Relaxed structures: Fmmm Cs2P3(111) on P63/mmc MoSe2(0001)

2 cells of Cs2P3(111) on 12 of MoSe2(0001), with [1-10] along [11-20]; the film is strained by +4.6% and −3.7% in the plane and +0.1% along its normal. The learned potential PET-MAD placed the film on the substrate, for up to three pairs of terminations. DFT then relaxed up to 6 Å on each side of the interface, with the rest of the substrate held and the rest of the film rigid, and the same atoms of each slab alone.

The interface (32 Cs, 48 Mo, 48 P and 96 Se atoms), relaxed in r2SCAN+rVV10:
224
Lattice="-6.6199 0 0 0 -17.1991 0 0 0 64" pbc="T T F"
Se -4.96 -16.244 7.6
Se -1.65 -16.244 7.6
Se -6.615 -13.377 7.6
Se -3.305 -13.377 7.6
Se -4.96 -10.511 7.6
Se -1.65 -10.511 7.6
Se -6.615 -7.644 7.6
Se -3.305 -7.644 7.6
Se -4.96 -4.778 7.6
Se -1.65 -4.778 7.6
Se -6.615 -1.911 7.6
Se -3.305 -1.911 7.6
Mo -6.617 -15.289 9.254
Mo -3.307 -15.289 9.254
Mo -4.962 -12.422 9.254
Mo -1.652 -12.422 9.254
Mo -6.617 -9.556 9.254
Mo -3.307 -9.556 9.254
Mo -4.962 -6.689 9.254
Mo -1.652 -6.689 9.254
Mo -6.617 -3.823 9.254
Mo -3.307 -3.823 9.254
Mo -4.962 -0.956 9.254
Mo -1.652 -0.956 9.254
Se -4.962 -16.245 10.903
Se -1.653 -16.245 10.903
Se -6.617 -13.379 10.903
Se -3.307 -13.379 10.903
Se -4.962 -10.512 10.903
Se -1.653 -10.512 10.903
Se -6.617 -7.646 10.903
Se -3.307 -7.646 10.903
Se -4.962 -4.779 10.903
Se -1.653 -4.779 10.903
Se -6.617 -1.913 10.903
Se -3.307 -1.913 10.903
Se -3.31 -15.288 14.188
Se 0 -15.288 14.188
Se -4.965 -12.422 14.188
Se -1.655 -12.422 14.188
Se -3.31 -9.555 14.188
Se 0 -9.555 14.188
Se -4.965 -6.689 14.188
Se -1.655 -6.689 14.188
Se -3.31 -3.822 14.188
Se 0 -3.822 14.188
Se -4.965 -0.956 14.188
Se -1.655 -0.956 14.188
Mo -4.965 -16.244 15.847
Mo -1.655 -16.244 15.847
Mo -3.31 -13.377 15.847
Mo 0 -13.377 15.847
Mo -4.965 -10.511 15.847
Mo -1.655 -10.511 15.847
Mo -3.31 -7.644 15.847
Mo 0 -7.644 15.847
Mo -4.965 -4.777 15.847
Mo -1.655 -4.777 15.847
Mo -3.31 -1.911 15.847
Mo 0 -1.911 15.847
Se -3.31 -15.288 17.507
Se 0 -15.288 17.507
Se -4.965 -12.422 17.507
Se -1.655 -12.422 17.507
Se -3.31 -9.555 17.507
Se 0 -9.555 17.507
Se -4.965 -6.689 17.507
Se -1.655 -6.689 17.507
Se -3.31 -3.822 17.507
Se 0 -3.822 17.507
Se -4.965 -0.956 17.507
Se -1.655 -0.956 17.507
Se -4.965 -16.244 20.751
Se -1.655 -16.244 20.751
Se -3.31 -13.377 20.751
Se 0 -13.377 20.751
Se -4.965 -10.511 20.751
Se -1.655 -10.511 20.751
Se -3.31 -7.644 20.751
Se 0 -7.644 20.751
Se -4.965 -4.777 20.751
Se -1.655 -4.777 20.751
Se -3.31 -1.911 20.751
Se 0 -1.911 20.751
Mo -3.31 -15.288 22.41
Mo 0 -15.288 22.41
Mo -4.965 -12.422 22.41
Mo -1.655 -12.422 22.41
Mo -3.31 -9.555 22.41
Mo 0 -9.555 22.41
Mo -4.965 -6.689 22.41
Mo -1.655 -6.689 22.41
Mo -3.31 -3.822 22.41
Mo 0 -3.822 22.41
Mo -4.965 -0.956 22.41
Mo -1.655 -0.956 22.41
Se -4.965 -16.244 24.07
Se -1.655 -16.244 24.07
Se -3.31 -13.377 24.07
Se 0 -13.377 24.07
Se -4.965 -10.511 24.07
Se -1.655 -10.511 24.07
Se -3.31 -7.644 24.07
Se 0 -7.644 24.07
Se -4.965 -4.777 24.07
Se -1.655 -4.777 24.07
Se -3.31 -1.911 24.07
Se 0 -1.911 24.07
Se -3.315 -15.283 27.32
Se -0.006 -15.286 27.321
Se -4.982 -12.416 27.307
Se -1.668 -12.417 27.303
Se -3.326 -9.537 27.309
Se -0.017 -9.532 27.294
Se -4.969 -6.671 27.325
Se -1.661 -6.67 27.328
Se -6.616 -3.813 27.335
Se -3.306 -3.812 27.332
Se -4.956 -0.948 27.326
Se -1.655 -0.945 27.325
Mo -4.966 -16.232 28.981
Mo -1.661 -16.232 28.983
Mo -3.319 -13.365 28.967
Mo -0.019 -13.368 28.969
Mo -5 -10.496 28.954
Mo -1.658 -10.504 28.954
Mo -3.32 -7.629 28.979
Mo -0.005 -7.638 28.977
Mo -4.956 -4.769 28.993
Mo -1.659 -4.763 28.992
Mo -6.615 -1.893 28.979
Mo -3.301 -1.905 28.993
Se -3.317 -15.27 30.638
Se -0.005 -15.27 30.635
Se -4.988 -12.401 30.608
Se -1.669 -12.404 30.627
Se -3.331 -9.567 30.59
Se -0.021 -9.549 30.625
Se -4.971 -6.687 30.648
Se -1.658 -6.686 30.642
Se -6.61 -3.8 30.635
Se -4.951 -0.947 30.634
Se -1.65 -0.939 30.64
Se -3.306 -3.809 30.661
Cs -2.788 -8.714 33.934
Cs -6.309 -0.218 33.878
Cs -3.958 -13.217 34.018
Cs -0.92 -4.646 34.071
P -3 -1.51 34.098
P -6.077 -10.063 34.182
P -0.774 -11.59 34.908
P -4.282 -3.04 34.887
P -2.991 -16.752 34.968
P -6.121 -8.102 35.033
P -2.123 -11.128 36.521
P -5.594 -2.562 36.522
P -4.272 -16.265 36.631
P -0.813 -7.633 36.685
Cs -0.883 -14.624 37.233
Cs -4.123 -6 37.258
P -2.147 -9.172 37.418
P -5.582 -0.599 37.414
Cs -5.468 -10.471 37.646
Cs -2.296 -1.895 37.594
Cs -2.589 -11.819 40.141
Cs -5.899 -3.22 40.141
P -5.933 -13.113 40.305
P -2.623 -4.513 40.305
Cs -3.952 -16.277 40.42
Cs -0.642 -7.677 40.42
P -0.613 -14.649 41.058
P -3.923 -6.049 41.058
P -5.917 -11.153 41.196
P -2.607 -2.554 41.196
P -1.861 -14.216 42.743
P -5.171 -5.616 42.743
P -0.568 -10.71 42.864
P -3.878 -2.111 42.864
Cs -3.835 -9.087 43.513
Cs -0.525 -0.488 43.513
P -1.849 -12.256 43.635
P -5.159 -3.656 43.635
Cs -5.196 -13.546 43.785
Cs -1.886 -4.947 43.785
Cs -2.276 -14.796 46.373
Cs -5.586 -6.196 46.373
P -5.62 -16.09 46.537
P -2.31 -7.49 46.537
Cs -0.329 -10.654 46.653
Cs -3.639 -2.054 46.653
P -3.61 -9.026 47.291
P -0.3 -0.426 47.291
P -5.604 -14.13 47.428
P -2.294 -5.53 47.428
P -1.547 -17.192 48.976
P -4.857 -8.592 48.976
P -0.254 -13.687 49.096
P -3.564 -5.087 49.096
Cs -3.521 -12.064 49.746
Cs -0.211 -3.464 49.746
P -1.536 -15.232 49.867
P -4.846 -6.633 49.867
Cs -4.883 -16.523 50.018
Cs -1.573 -7.923 50.018
Cs -5.224 -9.246 52.537
Cs -1.914 -0.646 52.537
P -1.936 -10.533 52.781
P -5.245 -1.934 52.781
Cs -6.583 -13.658 52.867
Cs -3.273 -5.058 52.867
P -5.26 -17.155 53.631
P -3.249 -12.039 53.576
P -1.95 -8.556 53.631
P -6.559 -3.44 53.576
P -6.564 -16.672 55.26
P -4.501 -11.568 55.256
P -3.254 -8.072 55.26
P -1.191 -2.969 55.256
Cs -3.269 -15.097 55.8
Cs -6.579 -6.497 55.8
P -4.535 -9.583 56.066
P -1.225 -0.983 56.066
Cs -1.231 -10.816 56.344
Cs -4.541 -2.216 56.344

The strained slab of Fmmm Cs2P3(111) alone (32 Cs and 48 P atoms), relaxed in r2SCAN+rVV10:
80
Lattice="-6.6199 0 0 0 -17.1991 0 0 0 35.84" pbc="T T F"
Cs -2.922 -8.929 6.734
Cs -6.232 -0.329 6.735
P -6.27 -10.126 6.907
P -2.961 -1.526 6.907
Cs -4.183 -13.233 7.212
Cs -0.873 -4.633 7.211
P -2.942 -16.751 7.774
P -0.894 -11.661 7.754
P -6.252 -8.152 7.772
P -4.202 -3.062 7.755
P -4.237 -16.265 9.428
P -2.204 -11.179 9.391
P -0.927 -7.666 9.428
P -5.514 -2.579 9.391
Cs -0.881 -14.664 10.135
Cs -4.191 -6.065 10.135
P -2.246 -9.181 10.222
P -5.555 -0.582 10.223
Cs -5.569 -10.458 10.439
Cs -2.259 -1.859 10.44
Cs -2.569 -11.812 12.979
Cs -5.879 -3.212 12.979
P -5.913 -13.105 13.143
P -2.603 -4.506 13.143
Cs -3.932 -16.269 13.259
Cs -0.622 -7.67 13.259
P -0.593 -14.642 13.897
P -3.903 -6.042 13.897
P -5.897 -11.146 14.034
P -2.587 -2.546 14.034
P -1.841 -14.208 15.582
P -5.151 -5.608 15.582
P -0.548 -10.703 15.703
P -3.858 -2.103 15.703
Cs -3.815 -9.08 16.352
Cs -0.505 -0.48 16.352
P -1.829 -12.248 16.474
P -5.139 -3.649 16.474
Cs -5.176 -13.539 16.624
Cs -1.866 -4.939 16.624
Cs -2.256 -14.788 19.212
Cs -5.566 -6.189 19.212
P -5.6 -16.082 19.375
P -2.29 -7.483 19.375
Cs -0.308 -10.646 19.491
Cs -3.618 -2.047 19.491
P -3.589 -9.019 20.129
P -0.279 -0.419 20.129
P -5.584 -14.122 20.267
P -2.274 -5.523 20.267
P -1.527 -17.185 21.814
P -4.837 -8.585 21.814
P -0.234 -13.679 21.935
P -3.544 -5.08 21.935
Cs -3.501 -12.056 22.584
Cs -0.191 -3.457 22.584
P -1.516 -15.225 22.706
P -4.826 -6.625 22.706
Cs -4.863 -16.515 22.856
Cs -1.553 -7.916 22.856
Cs -5.204 -9.239 25.376
Cs -1.894 -0.639 25.376
P -1.915 -10.526 25.619
P -5.225 -1.926 25.619
Cs -6.562 -13.651 25.706
Cs -3.252 -5.051 25.706
P -3.229 -12.032 26.415
P -6.539 -3.432 26.415
P -5.24 -17.148 26.47
P -1.93 -8.549 26.47
P -6.544 -16.664 28.099
P -4.481 -11.561 28.095
P -3.234 -8.065 28.099
P -1.171 -2.961 28.095
Cs -3.249 -15.089 28.639
Cs -6.559 -6.49 28.639
P -4.515 -9.576 28.904
P -1.205 -0.976 28.904
Cs -1.211 -10.809 29.183
Cs -4.521 -2.209 29.183
